Relaxed structures: amorphous SiO2/HfO2 with an oxide layer of 75% Bi and 25% Ge

Each slab has the added oxide between SiO2 below and HfO2 above. Learned potentials melted, quenched and relaxed it. DFT then relaxed only its middle, for up to 12 steps.

A slab (Bi6Ge2Hf24O109Si24), relaxed in r2SCAN:
165
Lattice="10.5 0 0 0 10.5 0 0 0 29" pbc="T T F"
O 6.88 1.986 5.032
O 9.453 3.037 5.021
O 0.9 5.006 5.125
O 8.8 5.603 5.246
O 7.811 8.13 5.267
O 8.746 0.333 5.405
O 3.539 5.602 5.423
O 6.226 5.941 5.525
Si 8.409 1.913 5.608
Si 9.922 4.499 5.641
O 1.839 7.519 5.636
O 4.389 0.881 5.684
O 4.967 3.49 5.731
Si 2.026 5.938 5.889
Si 7.684 6.596 5.868
O 2.057 10.131 5.936
Si 5.539 1.998 5.955
Si 4.941 5.082 6.041
O 10.185 8.838 5.954
Si 8.664 9.329 6.015
Si 1.22 8.806 6.378
Si 3.386 0.126 6.726
O 8.416 2.32 7.179
O 10.035 4.465 7.27
O 3.985 9.291 7.411
O 5.978 1.661 7.5
O 1.813 5.718 7.49
O 7.998 6.759 7.483
O 8.048 9.364 7.535
O 4.933 5.23 7.645
O 3.024 1.074 7.969
O 1.264 8.725 8
O 1.68 3.224 8.068
Si 0.859 4.606 8.184
O 5.887 7.891 8.194
Si 7.259 2.281 8.294
Si 7.469 8.053 8.335
Si 4.512 8.521 8.713
Si 2.742 2.336 8.889
O 6.71 3.712 8.873
Si 5.201 4.32 8.951
O 4.108 3.149 9.134
O 3.671 7.301 9.312
O 7.7 1.41 9.547
Si 1.037 8.869 9.604
O 0.294 4.927 9.658
O 7.927 8.199 9.879
O 4.791 9.613 9.868
O 0.342 10.317 9.86
O 0.284 7.486 10.016
O 2.132 1.807 10.275
O 5.015 5.262 10.256
Si 3.833 6.333 10.612
Si 0.779 6.081 10.672
O 2.225 8.871 10.745
O 2.353 5.739 10.813
Si 0.837 1.031 10.88
Si 7.402 1.224 11.102
O 5.861 0.858 11.409
O 10.175 1.984 11.352
Si 7.872 8.817 11.373
Si 5.154 9.907 11.403
O 8.299 10.39 11.481
O 6.308 8.812 11.865
O 7.682 2.507 12.037
O 4.262 6.942 12.031
O 0.178 6.033 12.174
O 1.386 0.269 12.262
Si 2.351 9.432 12.291
O 8.761 7.92 12.357
O 3.916 9.899 12.405
O 8.202 5.402 12.52
Si 9.343 6.51 12.957
Ge 7.578 3.871 13.135
Bi 5.839 6.557 13.35
Bi 9.593 1.21 13.478
O 1.92 8.523 13.514
O 5.989 4.363 13.605
O 8.774 3.232 14.26
O 8.015 0.058 14.36
O 9.579 6.656 14.527
Bi 2.055 6.649 14.906
O 4.375 6.608 14.888
O 10.448 1.657 15.603
O 5.279 9.739 15.558
O 2.698 0.77 15.937
O 6.935 7.83 15.894
Bi 0.82 10.184 15.905
Hf 7.407 9.95 16.109
Hf 9.109 3.072 16.306
O 2.404 4.919 16.274
Hf 4.944 7.788 16.414
O 2.7 7.973 16.409
Bi 4.213 3.433 16.535
Ge 4.159 0.15 16.576
O 7.83 1.624 16.631
O 8.278 4.949 16.553
Hf 8.958 6.958 16.573
O 9.122 9.072 16.703
O 0.383 6.611 17.242
O 4.978 1.5 17.279
O 10.497 3.489 17.738
O 5.992 3.663 17.657
O 4.077 9.344 17.799
O 5.369 6.5 17.866
Hf 1.426 5.023 18.023
O 0.856 9.902 17.983
O 6.656 10.225 18.098
O 3.047 3.515 18.353
O 8.234 6.828 18.4
Hf 6.923 1.819 18.482
Hf 7.072 5.21 18.458
Hf 2.072 8.298 18.608
O 2.725 6.337 18.878
O 8.092 3.551 19.101
O 8.93 1.17 19.167
Bi 9.461 9.502 19.328
O 3.518 0.843 19.617
Hf 5.027 9.968 19.639
Hf 9.955 2.875 19.66
Hf 4.568 6.709 19.781
Hf 2.81 2.505 20.041
O 0.957 4.346 20.016
O 0.701 8.325 20.046
O 3.47 8.485 19.971
O 0.997 1.592 20.129
O 5.888 5.117 20.1
O 5.947 8.197 20.147
O 6.066 1.202 20.17
O 4.665 2.996 21.794
O 9.914 2.992 21.786
O 4.665 6.497 21.793
O 9.913 6.495 21.786
O 4.666 9.999 21.793
O 9.915 9.996 21.79
O 1.945 2.998 21.981
O 7.194 2.999 21.987
O 1.944 6.496 21.986
O 7.194 6.5 21.993
O 1.946 9.995 21.984
O 7.195 10.001 21.988
Hf 0.83 1.246 22.267
Hf 6.079 1.249 22.277
Hf 0.832 4.745 22.268
Hf 6.082 4.749 22.278
Hf 0.832 8.246 22.269
Hf 6.083 8.25 22.276
Hf 3.416 2.996 23.377
Hf 8.67 2.996 23.374
Hf 3.418 6.495 23.378
Hf 8.672 6.496 23.377
Hf 3.418 9.996 23.376
Hf 8.669 9.998 23.376
O 9.967 1.247 23.746
O 9.968 4.744 23.743
O 4.716 8.246 23.749
O 9.968 8.242 23.745
O 2.273 1.249 23.793
O 4.715 1.246 23.753
O 7.524 1.25 23.801
O 2.273 4.746 23.798
O 4.716 4.748 23.752
O 7.526 4.747 23.804
O 2.273 8.247 23.799
O 7.526 8.252 23.803

A slab (Bi6Ge2Hf24O109Si24), relaxed in r2SCAN:
165
Lattice="10.5 0 0 0 10.5 0 0 0 30" pbc="T T F"
O 8.882 0.385 5.21
O 0.942 1.291 5.303
O 3.593 0.827 5.437
O 0.524 9.231 5.432
O 6.196 0.616 5.522
O 0.556 6.672 5.664
Si 10.387 0.167 5.79
O 2.601 3.229 5.945
Si 2.325 1.642 6.046
O 7.774 2.646 6.003
Si 7.65 1.052 6.055
O 9.667 4.363 6.161
O 2.803 8.039 6.168
Si 1.197 8.036 6.285
Si 4.857 0.524 6.42
O 7.023 5.058 6.425
O 5.389 7.23 6.352
Si 0.125 5.529 6.73
Si 8.195 3.984 6.782
O 4.294 5.002 6.756
Si 5.708 5.776 7.013
Si 4.173 8.086 7.029
O 4.696 9.592 7.122
Si 2.924 4.26 7.16
O 10.269 0.291 7.4
O 1.544 5.079 7.39
O 7.701 0.554 7.607
O 2.305 1.253 7.649
O 4.858 1.587 7.678
O 9.619 6.216 7.824
O 0.794 8.129 7.882
O 8.791 8.791 8.304
Si 8.999 10.402 8.31
O 8.339 3.732 8.378
O 3.883 7.493 8.523
Si 3.509 1.893 8.556
O 3.242 3.494 8.565
O 5.988 5.991 8.601
Si 9.894 7.629 8.56
Si 4.841 6.657 9.547
O 9.101 0.302 9.88
O 3.83 1.345 10.015
Si 8.534 3.715 9.973
O 9.983 7.44 10.136
O 3.921 5.508 10.224
O 10.136 3.652 10.34
O 7.801 2.414 10.616
O 7.973 5.025 10.758
O 5.472 7.534 10.759
O 1.732 2.231 11.069
Si 8.592 1.102 11.2
Bi 0.864 6.27 11.231
Si 3.282 1.966 11.397
Si 0.378 2.886 11.619
O 3.947 3.378 11.828
Si 4.009 4.983 11.778
O 9.898 1.665 12.002
Si 8.146 5.455 12.316
Si 5.795 7.066 12.304
O 7.807 0.356 12.398
O 5.45 5.452 12.362
O 0.842 8.046 12.43
O 3.619 0.85 12.502
O 7.415 6.933 12.521
O 2.895 5.837 12.56
O 9.666 6.117 12.612
O 0.679 3.962 12.759
Bi 9.431 8.325 13.316
O 8.093 4.306 13.414
O 5.104 7.935 13.418
Bi 2.837 7.79 13.748
O 1.603 1.075 14.004
Si 3.212 0.809 14.075
Bi 7.595 1.768 14.174
Bi 10.207 4.798 14.577
O 4.16 1.947 14.748
O 1.334 6.379 14.812
O 3.529 9.92 14.79
O 9.593 1.989 14.859
Ge 0.379 0.876 15.25
O 9.24 7.18 15.178
O 10.367 9.674 15.367
O 7.329 0.301 15.729
O 6.12 3.553 15.809
O 3.37 4.437 15.838
O 3.543 7.434 15.813
Ge 4.414 3.112 15.993
Bi 4.982 8.906 16.195
Hf 2.34 5.961 16.543
O 1.274 1.339 16.647
Hf 9.861 8.169 16.741
O 8.367 4.537 16.814
Si 6.769 4.61 16.89
O 0.634 4.819 16.927
O 6.086 6.068 16.949
Si 7.619 0.204 17.334
O 4.226 2.365 17.568
O 1.093 7.517 17.606
O 8.348 9.223 17.622
O 3.789 9.989 17.648
O 8.578 1.358 17.926
Hf 2.529 1.038 18.096
O 6.244 0.284 18.187
Hf 9.748 4.99 18.243
O 9.111 6.906 18.323
O 6.238 4.151 18.386
O 3.285 6.245 18.373
O 5.416 8.06 18.398
Hf 5.351 6.137 18.888
O 2.059 2.731 19.129
O 1.47 10.209 19.074
Hf 5.041 2.852 19.441
Hf 4.953 9.704 19.405
O 9.552 3.432 19.504
Hf 1.771 7.122 19.499
O 0.815 5.325 19.754
Hf 8.417 8.187 19.848
O 3.991 1.076 19.919
Hf 8.697 1.609 19.896
O 4.295 4.592 20.007
O 9.159 10.106 20.014
O 7.005 6.608 20.227
O 3.289 8.322 20.194
O 6.845 2.438 20.33
O 0.11 8.053 20.357
O 6.77 9.421 20.384
Hf 0.924 3.356 20.465
Hf 0.553 10.017 20.723
O 0.11 1.517 20.789
O 4.845 6.464 21.553
O 4.744 9.901 21.649
O 4.756 2.889 21.659
O 8.217 1.153 22.007
O 2.297 3.049 22.02
O 8.181 4.598 22.043
O 8.31 8.139 21.968
Hf 3.874 1.143 22.129
Hf 3.922 4.744 22.118
O 2.41 6.408 22.054
Hf 3.856 8.096 22.146
O 2.226 10.052 22.067
Hf 6.752 2.924 22.365
Hf 6.751 6.428 22.364
Hf 6.752 9.925 22.368
O 5.862 1.175 22.99
O 10.337 2.915 23.021
O 5.863 4.675 22.983
O 10.336 6.421 23.024
O 5.861 8.175 22.991
O 10.336 9.919 23.033
Hf 9.274 1.173 23.737
Hf 9.275 4.673 23.724
Hf 9.274 8.173 23.733
O 2.914 1.171 23.91
O 2.916 4.675 23.909
O 2.918 8.173 23.921
Hf 1.587 2.92 23.957
Hf 1.588 6.422 23.959
Hf 1.589 9.919 23.963
O 8.059 2.923 24.084
O 8.057 6.417 24.08
O 8.057 9.919 24.09
O 0.548 1.173 24.806
O 0.549 4.668 24.797
O 0.547 8.168 24.805

A slab (Bi6Ge2Hf24O109Si24), relaxed in r2SCAN:
165
Lattice="10.5 0 0 0 10.5 0 0 0 30" pbc="T T F"
O 8.595 2.858 5.484
O 10.207 0.818 5.748
O 0.786 3.398 5.66
O 5.875 2.416 5.805
O 2.65 5.409 5.822
O 3.262 2.797 5.959
O 3.583 8.041 6.032
O 1.741 9.798 6.024
Si 10.053 2.413 6.086
O 4.184 0.282 6.244
Si 7.246 3.088 6.385
Si 2.167 3.931 6.363
O 9.866 8.601 6.442
Si 4.482 1.883 6.489
O 5.073 6.066 6.596
Si 3.532 6.531 6.636
O 7.477 7.368 6.634
Si 3.209 9.513 6.62
Si 0.245 10.005 6.558
O 7.181 4.684 6.668
Si 6.567 6.095 7.171
Si 8.673 8.107 7.466
O 10.048 2.59 7.696
O 7.49 2.323 7.794
O 2.063 4.099 7.998
O 4.572 2.184 8.079
O 0.291 10.341 8.149
O 2.935 6.519 8.157
O 3.147 9.309 8.222
O 8.343 9.506 8.261
Si 8.811 2.454 8.716
O 8.938 7.068 8.735
O 6.499 6.269 8.792
Si 2.335 5.307 9.069
Si 9.527 10.202 9.158
O 8.979 1.138 9.618
Si 4.572 1.634 9.606
O 8.836 3.732 9.705
O 4.559 0.019 9.797
O 1.008 5.781 9.831
Si 7.644 6.894 9.763
Si 3.436 9.348 9.792
O 3.462 4.884 10.154
O 3.191 2.14 10.312
O 7.2 8.255 10.508
O 9.927 9.399 10.484
O 2.016 9.585 10.54
O 5.795 2.051 10.643
O 4.04 8.06 10.574
O 7.897 5.832 10.936
Si 8.687 4.432 11.148
Si 0.766 5.94 11.427
Si 0.731 9.065 11.374
O 10.075 4.943 11.847
Si 3.506 4.964 11.771
O 0.589 7.502 11.757
Si 3.207 2.087 11.939
O 6.864 10.487 11.905
Si 7.085 8.877 12.025
Si 5.829 1.203 12.075
O 7.9 3.586 12.228
Si 4.26 7.726 12.168
O 2.029 5.391 12.254
O 4.543 6.094 12.263
O 4.239 0.908 12.387
O 1.72 1.87 12.437
O 3.842 3.526 12.442
O 9.643 1.49 12.681
O 5.663 8.345 12.661
O 0.745 9.89 12.774
Si 0.564 0.98 13.14
O 3.099 8.212 13.12
O 8.16 8.332 13.058
O 6.222 1.939 13.499
Bi 8.244 2.525 13.96
Bi 7.169 6.433 13.961
O 0.821 1.077 14.743
O 6.967 4.246 14.724
O 9.175 6.313 14.849
Bi 1.843 8.489 14.882
O 3.512 2.247 15.038
O 1.706 5.777 15.061
Hf 5.301 3.171 15.186
Bi 10.433 4.76 15.477
Ge 2.316 1.214 15.716
O 4.469 4.875 15.767
O 6.561 7.379 15.801
O 2.965 10.082 15.789
O 3.408 7.433 16.135
Ge 3.034 5.671 16.251
O 6.173 2.304 16.678
Bi 9.016 7.632 16.784
Bi 5.143 8.432 16.926
O 0.503 8.812 16.87
O 1.644 1.948 17.145
O 10.204 5.85 17.198
O 2.336 5.115 17.724
O 4.85 7.035 18.549
O 7.569 7.118 18.505
O 7.61 4.066 18.648
O 10.026 0.42 18.716
O 5.066 0.674 18.675
Hf 6.167 2.358 18.664
O 4.989 4.007 18.763
Hf 0.764 9.2 18.802
O 0.054 3.825 18.914
O 10.052 7.497 18.909
Hf 0.929 1.953 18.977
Hf 0.901 5.839 19.016
Hf 6.398 5.619 19.113
O 2.095 7.702 19.185
O 2.134 0.076 19.299
O 7.734 1.944 19.937
O 2.548 2.407 20.062
Hf 3.873 0.543 20.201
Hf 8.955 3.88 20.221
Hf 3.723 7.302 20.249
Hf 3.728 3.961 20.342
Hf 8.653 7.484 20.345
O 7.691 9.228 20.298
Hf 8.834 0.324 20.374
O 2.47 5.516 20.375
O 10.196 5.635 20.721
O 7.673 5.653 20.655
O 4.482 9.143 20.691
O 10.185 2.12 20.788
O 5.03 2.251 20.772
O 5.03 5.707 20.766
O 10.281 9.195 20.765
O 3.8 0.418 22.419
O 9.051 0.424 22.413
O 3.797 3.922 22.417
O 9.046 3.924 22.414
O 3.799 7.422 22.42
O 9.048 7.415 22.417
O 1.076 0.417 22.615
O 6.328 0.418 22.606
O 1.074 3.918 22.62
O 6.324 3.918 22.607
O 1.076 7.412 22.618
O 6.326 7.419 22.608
Hf 5.21 2.167 22.898
Hf 10.462 2.167 22.901
Hf 5.21 5.668 22.897
Hf 10.46 5.665 22.907
Hf 5.21 9.169 22.901
Hf 10.463 9.165 22.9
Hf 2.547 0.415 24.005
Hf 7.797 0.418 23.997
Hf 2.548 3.916 24.006
Hf 7.794 3.917 23.998
Hf 2.548 7.414 24.007
Hf 7.795 7.417 23.999
O 1.399 2.166 24.431
O 3.841 2.167 24.371
O 6.647 2.168 24.424
O 9.088 2.17 24.369
O 1.401 5.665 24.438
O 3.844 5.668 24.373
O 6.648 5.668 24.422
O 9.089 5.667 24.378
O 1.399 9.164 24.43
O 3.841 9.17 24.377
O 6.649 9.168 24.425
O 9.089 9.171 24.367

A slab (Bi6Ge2Hf24O109Si24), relaxed in r2SCAN:
165
Lattice="10.5 0 0 0 10.5 0 0 0 30" pbc="T T F"
O 2.804 2.815 5.51
O 8.186 3.61 5.491
O 4.209 0.537 5.721
O 5.684 2.677 5.657
O 9.304 6.249 5.748
O 0.268 4.088 5.831
O 7.726 0.898 5.875
O 0.856 7.983 5.933
Si 4.201 2.12 6.083
Si 7.235 2.443 6.166
Si 9.264 4.665 6.164
O 3.549 8.567 6.241
O 8.827 8.846 6.174
O 6.186 9.282 6.154
Si 1.425 3.113 6.402
Si 9.853 7.605 6.484
Si 4.667 9.713 6.542
Si 7.643 9.903 6.567
O 0.707 1.694 6.795
Si 2.077 8.446 6.916
O 1.689 9.894 7.521
O 4.124 2.274 7.689
O 8.797 4.752 7.719
O 7.365 2.613 7.788
O 1.978 3.761 7.787
Si 0.971 0.713 8.078
O 2.145 7.383 8.149
O 10.065 7.369 8.11
O 4.688 10.034 8.13
O 7.71 10.076 8.177
Si 2.926 2.761 8.656
Si 7.881 3.848 8.706
O 10.11 0.345 8.841
O 1.993 1.491 9.086
Si 0.854 7.152 9.113
O 6.636 4.599 9.42
Si 8.665 10.353 9.451
Si 4.691 9.531 9.622
O 3.559 3.489 9.907
O 8.914 3.46 9.897
O 0.861 5.763 9.931
O 4.364 7.92 9.89
O 7.946 1.032 10.295
O 1.022 8.316 10.262
O 6.193 9.362 10.298
O 8.847 9.119 10.501
O 3.844 10.334 10.756
Si 6.481 5.146 10.945
O 6.602 6.744 10.924
Si 5.627 7.97 10.973
Si 3.703 3.912 11.438
Si 8.971 3.723 11.496
Si 1.009 5.445 11.533
O 5.059 4.769 11.584
Si 7.702 1.231 11.881
O 10.348 4.41 11.899
O 7.688 4.639 11.874
O 2.451 4.815 11.878
Si 1.095 8.369 11.886
O 6.193 1.724 12.153
Si 8.853 9.085 12.158
O 8.785 2.361 12.343
Si 3.872 9.658 12.27
O 3.747 2.636 12.409
O 0.914 6.822 12.382
O 4.982 8.43 12.398
O 2.442 8.982 12.525
O 10.434 9.283 12.513
O 8.013 10.38 12.678
O 8.274 7.809 12.908
Si 4.925 1.781 13.179
O 4.273 0.284 13.342
O 5.215 2.458 14.568
O 0.782 4.394 14.555
Bi 7.181 7.992 14.812
Bi 2.776 3.89 15.059
O 8.346 9.53 15.496
O 5.154 5.56 15.719
Bi 0.341 6.4 15.738
O 8.409 6.426 15.838
Bi 6.497 3.705 15.936
Bi 10.223 2.966 15.964
O 1.725 2.36 16.063
O 2.513 5.806 16.187
Bi 1.334 10.074 16.729
Ge 4.069 6.333 16.871
O 6.991 1.417 16.96
O 10.121 0.863 17.061
O 10.467 4.797 17.109
O 4.264 8.047 17.083
O 0.336 8.246 17.107
O 5.096 3.224 17.289
O 7.019 8.13 17.307
Hf 8.085 10.258 17.351
Ge 7.783 6.55 17.529
O 6.839 5.12 17.84
Hf 5.377 1.411 18.401
O 4.058 5.905 18.621
O 9.078 6.546 18.738
O 6.522 10.185 18.716
O 4.016 10.327 18.716
Hf 5.31 8.595 18.793
O 1.367 10.044 18.814
O 9.245 2.981 18.864
O 9.319 9.882 18.918
O 1.216 2.861 18.995
O 1.208 6.444 19.022
O 3.969 2.848 19.194
Hf 0.227 4.612 19.23
Hf 5.352 4.373 19.332
Hf 0.127 8.234 19.329
Hf 10.451 1.204 19.358
O 6.452 2.469 19.653
O 6.54 7.32 19.729
Hf 2.747 6.437 20.443
Hf 8.126 3.055 20.543
Hf 2.874 10.051 20.468
Hf 2.623 2.795 20.592
O 6.91 4.751 20.602
Hf 8.029 6.484 20.618
O 4.166 8.27 20.556
O 1.676 4.682 20.697
O 1.665 8.279 20.659
O 1.475 1.084 20.75
O 9.44 4.755 20.87
O 9.455 7.925 20.938
O 9.311 1.422 20.957
O 4.195 4.843 20.953
O 4.037 1.151 21.051
O 2.971 2.965 22.631
O 8.222 2.973 22.634
O 2.976 6.471 22.63
O 8.224 6.469 22.636
O 2.974 9.976 22.634
O 8.225 9.969 22.635
O 0.249 2.97 22.83
O 5.5 2.968 22.828
O 0.252 6.468 22.824
O 5.502 6.471 22.831
O 0.251 9.969 22.832
O 5.504 9.97 22.825
Hf 4.385 1.218 23.118
Hf 9.637 1.219 23.118
Hf 4.389 4.719 23.114
Hf 9.636 4.719 23.119
Hf 4.39 8.221 23.116
Hf 9.638 8.218 23.119
Hf 1.723 2.968 24.218
Hf 6.97 2.968 24.218
Hf 1.724 6.467 24.213
Hf 6.974 6.468 24.221
Hf 1.724 9.969 24.22
Hf 6.973 9.969 24.218
O 0.575 1.22 24.646
O 3.016 1.221 24.594
O 5.824 1.218 24.645
O 8.265 1.222 24.589
O 0.577 4.722 24.644
O 3.018 4.718 24.584
O 5.825 4.719 24.643
O 8.267 4.721 24.594
O 0.577 8.216 24.645
O 3.018 8.221 24.586
O 5.827 8.223 24.646
O 8.268 8.219 24.592

A slab (Bi6Ge2Hf24O109Si24), relaxed in r2SCAN:
165
Lattice="10.5 0 0 0 10.5 0 0 0 29" pbc="T T F"
O 7.322 1.73 5.018
O 6.641 9.567 5.098
O 9.236 10.458 5.126
O 0.609 8.67 5.243
O 7.77 4.581 5.335
O 7.495 7.1 5.284
O 1.306 0.767 5.486
O 10.034 6.24 5.549
Si 7.697 0.242 5.57
O 2.22 6.694 5.743
O 4.83 7.526 5.685
Si 6.352 8.117 5.83
Si 0.179 10.134 5.781
Si 7.357 3.101 5.924
Si 8.454 5.959 5.926
O 3.028 2.708 5.957
O 4.219 4.967 6.046
Si 0.727 7.261 6.043
Si 3.73 6.478 6.31
O 5.844 3.1 6.542
Si 1.938 1.7 6.658
Si 4.263 3.494 6.713
O 8.655 2.882 6.853
O 7.672 0.173 7.204
O 6.643 8.289 7.412
O 0.143 10.117 7.411
O 0.671 2.4 7.459
O 8.443 6.073 7.559
O 0.541 7.594 7.644
O 2.887 0.908 7.745
O 3.634 6.554 7.907
Si 9.725 2.888 8.04
Si 7.491 9.409 8.213
O 3.903 3.24 8.305
Si 0.024 8.908 8.492
O 10.012 4.357 8.675
O 8.914 8.728 8.667
Si 8.965 5.593 9.004
Si 3.32 1.786 9.129
O 9.27 1.846 9.22
Si 3.551 6.872 9.46
O 7.26 10.318 9.596
O 3.47 8.472 9.733
O 4.789 1.466 9.766
O 7.574 5.339 9.804
O 0.865 9.071 9.837
O 2.259 2.885 9.982
O 4.874 6.168 10.042
O 9.96 6.457 9.977
O 2.198 6.233 10.125
O 2.619 0.511 10.189
Si 8.16 1.128 10.152
Si 2.37 9.476 10.408
O 7.081 2.227 10.617
Si 6.395 6.181 10.596
O 6.865 7.688 10.778
Si 0.779 6.096 10.854
Si 5.622 1.648 11.101
Si 1.21 3.068 11.1
O 0.651 4.527 11.363
O 8.826 0.533 11.504
O 5.769 0.313 12.006
O 4.992 2.843 12.021
O 6.225 5.306 11.965
O 2.31 9.038 12.005
O 0.687 2.011 12.105
O 0.683 6.945 12.227
Bi 7.293 9.339 12.151
Si 5.518 4.14 12.805
Si 1.079 8.386 12.864
O 10.385 9.431 12.882
Hf 9.995 0.86 13.312
O 4.173 4.623 13.59
O 6.711 3.799 13.871
Bi 8.48 5.037 14.009
O 8.282 0.03 14.077
O 7.444 6.876 14.098
O 1.518 8.225 14.43
O 9.437 2.506 14.547
Bi 2.966 0.05 14.804
O 0.896 0.722 14.91
Si 3.625 5.351 14.91
O 4.053 6.968 14.913
O 5.861 9.429 14.92
O 2.033 5.622 15.086
Ge 7.314 10.24 15.475
Ge 2.391 7.357 15.713
Bi 6.262 7.398 15.735
O 3.696 1.472 16.126
O 8.063 4.791 16.053
Bi 6.439 3.153 16.196
O 4.257 4.732 16.263
O 2.994 9.006 16.349
Bi 9.94 1.79 16.447
O 7.944 8.892 16.439
O 7.511 1.167 16.462
O 2.317 6.879 17.486
O 10.295 3.697 17.796
O 10.043 9.993 17.944
O 7.604 3.324 18.002
O 7.478 6.71 17.962
O 10.034 6.77 17.976
O 4.961 10.206 18.04
Hf 3.763 1.496 18.096
O 5.031 3.221 18.112
Hf 8.686 5.028 18.197
O 4.723 6.859 18.174
Hf 8.83 8.394 18.204
Hf 3.656 4.941 18.288
O 2.479 3.045 18.438
Hf 3.527 8.635 18.375
O 2.389 0.131 18.594
Hf 0.809 3.435 19.501
Hf 0.841 6.774 19.519
O 7.301 8.685 19.508
Hf 0.694 10.188 19.543
O 2.071 5.206 19.564
Hf 6.173 6.782 19.578
Hf 6.372 3.168 19.657
O 2 8.414 19.657
Hf 6.149 10.352 19.679
O 7.318 1.407 19.765
O 7.346 5.034 19.82
O 4.732 1.511 20.045
O 0.054 1.578 19.95
O 4.793 5.027 19.987
O 10.013 5.048 20.005
O 9.976 8.462 20.049
O 4.775 8.557 20.084
O 0.687 3.279 21.709
O 5.936 3.283 21.702
O 0.689 6.784 21.708
O 5.937 6.78 21.7
O 0.689 10.28 21.712
O 5.938 10.281 21.702
O 3.407 3.281 21.894
O 8.661 3.283 21.902
O 3.411 6.782 21.902
O 8.66 6.784 21.897
O 3.41 10.284 21.895
O 8.663 10.281 21.902
Hf 4.526 1.533 22.181
Hf 9.778 1.532 22.194
Hf 4.524 5.031 22.184
Hf 9.774 5.035 22.187
Hf 4.527 8.533 22.182
Hf 9.779 8.532 22.193
Hf 1.94 3.28 23.292
Hf 7.188 3.281 23.288
Hf 1.94 6.781 23.293
Hf 7.187 6.781 23.287
Hf 1.945 10.281 23.293
Hf 7.19 10.28 23.288
O 0.646 1.533 23.67
O 3.09 1.532 23.711
O 5.894 1.534 23.655
O 8.335 1.531 23.715
O 0.643 5.036 23.66
O 3.085 5.028 23.712
O 5.89 5.032 23.659
O 8.333 5.034 23.711
O 0.648 8.531 23.668
O 3.091 8.535 23.711
O 5.895 8.533 23.656
O 8.336 8.529 23.715
